Relaxed structures: I41/amd Sn(100) on Pnma LaScO3(001)

5 cells of Sn(100) on 2 of LaScO3(001), with [010] along [100]; the film is strained by +1.5% and −0.9% in the plane and −0.3% along its normal. The learned potential PET-MAD placed the film on the substrate, for up to three pairs of terminations. DFT then relaxed up to 6 Å on each side of the interface, with the rest of the substrate held and the rest of the film rigid, and the same atoms of each slab alone.

The interface (La28O84Sc28Sn40), relaxed in r2SCAN+rVV10:
180
Lattice="5.7861 0 0 0 16.1657 0 0 0 43.2" pbc="T T F"
O 2.027 0.126 6.777
O 2.025 3.919 6.773
O 2.027 8.209 6.777
O 2.025 12.002 6.773
O 0.11 6.065 7.217
O 0.11 14.148 7.217
La 2.761 6.067 7.516
La 2.761 14.149 7.516
La 3.05 2.028 7.59
La 3.05 10.111 7.59
Sc 0.2 4.091 7.673
Sc 0.201 8.038 7.675
Sc 0.2 12.174 7.673
Sc 0.201 16.121 7.675
O 5.535 2.023 7.816
O 5.535 10.106 7.816
O 4.121 4.442 8.782
O 4.125 7.679 8.785
O 4.121 12.524 8.782
O 4.125 15.762 8.785
O 1.122 4.363 9.409
O 1.125 7.756 9.405
O 1.122 12.446 9.409
O 1.125 15.839 9.405
O 2.673 2.022 9.886
O 2.673 10.105 9.886
Sc 2.917 4.045 10.445
La 5.508 6.062 10.36
Sc 2.918 8.081 10.445
Sc 2.917 12.128 10.445
La 5.508 14.145 10.36
Sc 2.918 16.164 10.445
La 0.252 2.023 10.509
La 0.252 10.106 10.509
O 3.098 6.063 11.005
O 3.098 14.146 11.005
O 4.594 0.462 11.619
O 4.593 3.58 11.619
O 4.594 8.544 11.619
O 4.593 11.663 11.619
O 1.713 0.427 12.12
O 1.713 3.614 12.12
O 1.713 8.51 12.12
O 1.713 11.697 12.12
O 0.188 6.062 12.712
O 0.188 14.145 12.712
La 3.147 2.021 13.214
La 3.147 10.104 13.214
Sc 0 0 13.276
Sc 0 4.041 13.276
La 2.639 6.062 13.338
Sc 0 8.083 13.276
Sc 0 12.124 13.276
La 2.639 14.145 13.338
O 5.598 2.021 13.84
O 5.598 10.104 13.84
O 4.073 4.469 14.433
O 4.073 7.655 14.433
O 4.073 12.552 14.433
O 4.073 15.738 14.433
O 1.18 4.469 14.956
O 1.18 7.655 14.956
O 1.18 12.552 14.956
O 1.18 15.738 14.956
O 2.705 2.021 15.548
O 2.705 10.104 15.548
Sc 2.893 0 16.113
Sc 2.893 4.041 16.113
La 5.532 6.062 16.05
Sc 2.893 8.083 16.113
Sc 2.893 12.124 16.113
La 5.532 14.145 16.05
La 0.254 2.021 16.175
La 0.254 10.104 16.175
O 3.081 6.062 16.677
O 3.081 14.145 16.677
O 4.606 0.427 17.269
O 4.606 3.614 17.269
O 4.606 8.51 17.269
O 4.606 11.697 17.269
O 1.713 0.427 17.792
O 1.713 3.614 17.792
O 1.713 8.51 17.792
O 1.713 11.697 17.792
O 0.188 6.062 18.385
O 0.188 14.145 18.385
Sc 0 0 18.949
La 3.147 2.021 18.886
Sc 0 4.041 18.949
Sc 0 8.083 18.949
La 3.147 10.104 18.886
Sc 0 12.124 18.949
La 2.639 6.062 19.011
La 2.639 14.145 19.011
O 5.598 2.021 19.513
O 5.598 10.104 19.513
O 4.073 4.469 20.105
O 4.073 7.655 20.105
O 4.073 12.552 20.105
O 4.073 15.738 20.105
O 1.209 4.436 20.617
O 1.203 7.686 20.607
O 1.197 12.518 20.612
O 1.201 15.781 20.627
O 2.743 2.019 21.28
O 2.738 10.106 21.292
La 5.531 6.059 21.699
La 5.541 14.151 21.709
Sc 2.91 0.018 21.791
Sc 2.906 4.033 21.796
Sc 2.893 8.077 21.768
Sc 2.897 12.125 21.759
La 0.266 2.017 21.88
La 0.253 10.107 21.885
O 3.027 6.06 22.306
O 3.022 14.15 22.255
O 4.767 3.846 22.745
O 4.753 0.173 22.795
O 4.715 8.307 22.782
O 4.704 11.924 22.819
O 1.772 8.453 23.525
O 1.788 11.789 23.546
O 1.82 0.373 23.61
O 1.802 3.639 23.571
O 0.261 6.069 24.147
O 0.28 14.144 24.16
Sc 5.717 0.014 24.547
Sc 5.71 4.032 24.507
Sc 5.709 8.099 24.521
Sc 5.719 12.116 24.546
La 2.727 14.114 24.532
La 2.67 6.104 24.595
O 5.434 2.022 24.705
La 3.1 10.11 24.687
O 5.54 10.108 24.664
La 3.055 2.037 24.901
O 3.961 4.355 25.527
O 3.925 7.943 25.544
O 3.955 12.316 25.602
O 3.989 15.828 25.635
Sn 1.195 4.364 27.592
Sn 1.145 7.657 27.626
Sn 1.154 10.824 27.642
Sn 1.149 1.224 27.682
Sn 4.101 4.895 27.66
Sn 4.043 8.079 27.744
Sn 4.063 11.722 27.727
Sn 1.152 14.161 27.675
Sn 4.078 15.048 27.671
Sn 4.095 1.92 28.319
Sn 1.176 4.032 30.493
Sn 1.156 7.228 30.514
Sn 1.182 10.439 30.528
Sn 1.176 13.703 30.529
Sn 1.212 0.746 30.567
Sn 4.052 6.46 30.733
Sn 4.074 9.649 30.669
Sn 4.069 12.859 30.674
Sn 4.1 16.011 30.706
Sn 4.068 3.368 30.823
Sn 1.175 1.531 33.543
Sn 4.073 2.269 33.542
Sn 1.175 4.764 33.543
Sn 4.073 5.502 33.542
Sn 1.175 7.997 33.543
Sn 4.073 8.735 33.542
Sn 1.175 11.23 33.543
Sn 4.073 11.969 33.542
Sn 1.175 14.463 33.543
Sn 4.073 15.202 33.542
Sn 1.169 0.719 36.42
Sn 4.062 3.095 36.414
Sn 1.169 3.952 36.42
Sn 4.062 6.328 36.414
Sn 1.169 7.185 36.42
Sn 4.062 9.561 36.414
Sn 1.169 10.419 36.42
Sn 4.062 12.794 36.414
Sn 1.169 13.652 36.42
Sn 4.062 16.027 36.414

The strained slab of I41/amd Sn(100) alone (Sn40), relaxed in r2SCAN+rVV10:
40
Lattice="5.7861 0 0 0 16.1657 0 0 0 22.4" pbc="T T F"
Sn 4.08 2.57 6.705
Sn 4.079 5.803 6.709
Sn 4.08 9.036 6.709
Sn 4.08 12.27 6.71
Sn 4.081 15.505 6.708
Sn 1.187 1.984 7.139
Sn 1.187 5.216 7.134
Sn 1.187 8.449 7.133
Sn 1.187 11.681 7.132
Sn 1.188 14.914 7.136
Sn 4.078 2.988 9.643
Sn 4.078 6.222 9.645
Sn 4.078 9.456 9.645
Sn 4.078 12.69 9.646
Sn 4.078 15.922 9.645
Sn 1.185 0.649 9.818
Sn 1.184 3.885 9.816
Sn 1.184 7.119 9.814
Sn 1.184 10.352 9.814
Sn 1.185 13.583 9.816
Sn 1.186 1.594 12.674
Sn 4.083 2.332 12.673
Sn 1.186 4.827 12.674
Sn 4.083 5.566 12.673
Sn 1.186 8.06 12.674
Sn 4.083 8.799 12.673
Sn 1.186 11.293 12.674
Sn 4.083 12.032 12.673
Sn 1.186 14.527 12.674
Sn 4.083 15.265 12.673
Sn 4.073 3.158 15.544
Sn 4.073 6.391 15.544
Sn 4.073 9.624 15.544
Sn 4.073 12.857 15.544
Sn 4.073 16.09 15.544
Sn 1.18 0.782 15.55
Sn 1.18 4.016 15.55
Sn 1.18 7.249 15.55
Sn 1.18 10.482 15.55
Sn 1.18 13.715 15.55

The interface (La28O84Sc28Sn40), relaxed in r2SCAN+rVV10:
180
Lattice="5.7861 0 0 0 16.1657 0 0 0 43.2" pbc="T T F"
O 3.635 0.083 6.675
O 1.977 3.937 6.742
O 3.635 8.166 6.675
O 1.977 12.02 6.742
O 0.246 6.12 7.185
O 0.246 14.203 7.185
La 3.037 2.162 7.633
La 2.69 6.165 7.585
Sc 5.449 8.001 7.633
La 3.037 10.245 7.633
La 2.69 14.248 7.585
Sc 5.449 16.084 7.633
Sc 0.191 4.121 7.66
Sc 0.191 12.204 7.66
O 5.593 2.027 7.915
O 5.593 10.11 7.915
O 4.074 4.418 8.709
O 4.074 12.501 8.709
O 4.284 7.495 9.118
O 4.284 15.577 9.118
O 1.315 7.734 9.159
O 1.315 15.817 9.159
O 1.11 4.314 9.416
O 1.11 12.397 9.416
O 2.726 2.021 9.944
O 2.726 10.104 9.944
La 5.61 6.053 10.419
La 5.61 14.135 10.419
La 0.249 2.026 10.498
Sc 2.928 4.052 10.482
Sc 2.899 8.072 10.503
La 0.249 10.109 10.498
Sc 2.928 12.135 10.482
Sc 2.899 16.155 10.503
O 3.047 6.041 11.065
O 3.047 14.124 11.065
O 4.627 3.619 11.612
O 4.627 11.702 11.612
O 4.588 0.496 11.692
O 4.588 8.579 11.692
O 1.713 0.427 12.155
O 1.713 3.614 12.155
O 1.713 8.51 12.155
O 1.713 11.697 12.155
O 0.188 6.062 12.747
O 0.188 14.145 12.747
La 3.147 2.021 13.249
La 3.147 10.104 13.249
Sc 0 0 13.312
Sc 0 4.041 13.312
Sc 0 8.083 13.312
Sc 0 12.124 13.312
La 2.639 6.062 13.374
La 2.639 14.145 13.374
O 5.598 2.021 13.876
O 5.598 10.104 13.876
O 4.073 4.469 14.468
O 4.073 7.655 14.468
O 4.073 12.552 14.468
O 4.073 15.738 14.468
O 1.18 4.469 14.991
O 1.18 7.655 14.991
O 1.18 12.552 14.991
O 1.18 15.738 14.991
O 2.705 2.021 15.584
O 2.705 10.104 15.584
Sc 2.893 0 16.148
Sc 2.893 4.041 16.148
La 5.532 6.062 16.085
Sc 2.893 8.083 16.148
Sc 2.893 12.124 16.148
La 5.532 14.145 16.085
La 0.254 2.021 16.21
La 0.254 10.104 16.21
O 3.081 6.062 16.712
O 3.081 14.145 16.712
O 4.606 0.427 17.304
O 4.606 3.614 17.304
O 4.606 8.51 17.304
O 4.606 11.697 17.304
O 1.713 0.427 17.827
O 1.713 3.614 17.827
O 1.713 8.51 17.827
O 1.713 11.697 17.827
O 0.188 6.062 18.42
O 0.188 14.145 18.42
La 3.147 2.021 18.922
La 3.147 10.104 18.922
Sc 0 0 18.984
Sc 0 4.041 18.984
La 2.639 6.062 19.046
Sc 0 8.083 18.984
Sc 0 12.124 18.984
La 2.639 14.145 19.046
O 5.598 2.021 19.548
O 5.598 10.104 19.548
O 4.073 4.469 20.141
O 4.073 7.655 20.141
O 4.073 12.552 20.141
O 4.073 15.738 20.141
O 1.192 7.62 20.612
O 1.184 15.71 20.601
O 1.163 4.419 20.705
O 1.151 12.492 20.684
O 2.797 2.043 21.294
O 2.783 10.108 21.266
Sc 2.858 0.004 21.775
Sc 2.891 4.048 21.823
La 5.546 6.07 21.805
Sc 2.869 8.084 21.8
Sc 2.882 12.103 21.786
La 5.534 14.134 21.773
La 0.18 2.041 21.911
La 0.173 10.112 21.894
O 2.984 14.128 22.251
O 3.002 6.06 22.369
O 4.734 3.854 22.868
O 4.687 11.882 22.876
O 4.379 0.191 23.209
O 1.498 0.527 23.21
O 4.452 8.327 23.161
O 1.518 8.643 23.234
O 1.783 11.761 23.584
O 1.826 3.685 23.654
O 0.238 14.135 24.188
O 0.281 6.07 24.252
La 2.761 14.073 24.548
Sc 0.179 0.036 24.632
Sc 5.73 3.998 24.616
Sc 0.194 8.159 24.64
Sc 5.727 12.091 24.62
La 3.078 1.908 24.717
La 2.775 5.981 24.694
La 3.076 10.097 24.71
O 5.549 2.005 24.795
O 5.476 10.092 24.926
O 3.952 4.128 25.64
O 3.976 12.423 25.589
O 1.949 15.977 25.68
O 1.955 8.158 25.751
Sn 1.399 11.97 27.642
Sn 4.582 0.282 27.713
Sn 4.508 6.852 27.73
Sn 4.243 3.594 27.799
Sn 1.685 8.713 27.83
Sn 4.274 13.017 27.758
Sn 1.706 15.434 27.812
Sn 1.375 2.376 27.917
Sn 1.449 5.477 27.913
Sn 4.566 9.94 28.041
Sn 4.481 0.765 30.625
Sn 4.446 7.233 30.648
Sn 1.47 11.559 30.578
Sn 1.584 1.846 30.773
Sn 1.526 5.058 30.768
Sn 4.428 13.713 30.803
Sn 1.541 14.76 30.847
Sn 4.416 4.003 30.875
Sn 1.56 8.308 30.889
Sn 4.364 10.524 30.852
Sn 4.432 0.075 33.727
Sn 1.535 2.57 33.728
Sn 4.432 3.308 33.727
Sn 1.535 5.803 33.728
Sn 4.432 6.542 33.727
Sn 1.535 9.036 33.728
Sn 4.432 9.775 33.727
Sn 1.535 12.27 33.728
Sn 4.432 13.008 33.727
Sn 1.535 15.503 33.728
Sn 4.422 0.901 36.598
Sn 1.529 1.759 36.605
Sn 4.422 4.134 36.598
Sn 1.529 4.992 36.605
Sn 4.422 7.367 36.598
Sn 1.529 8.225 36.605
Sn 4.422 10.6 36.598
Sn 1.529 11.458 36.605
Sn 4.422 13.833 36.598
Sn 1.529 14.691 36.605
